Relaxed crystal structures

Si2Te (P-1), relaxed in r2SCAN+D4:
{"group": "P-1", "cell": {"a": 7.105, "b": 3.973, "c": 6.438, "alpha": 91.57, "beta": 81.3, "gamma": 120.79}, "sites": [["Si", "2i", 0.1142, 0.1733, 0.1204], ["Si", "2i", 0.6922, 0.1547, -0.0029], ["Te", "2i", 0.7607, 0.0448, 0.3665]]}
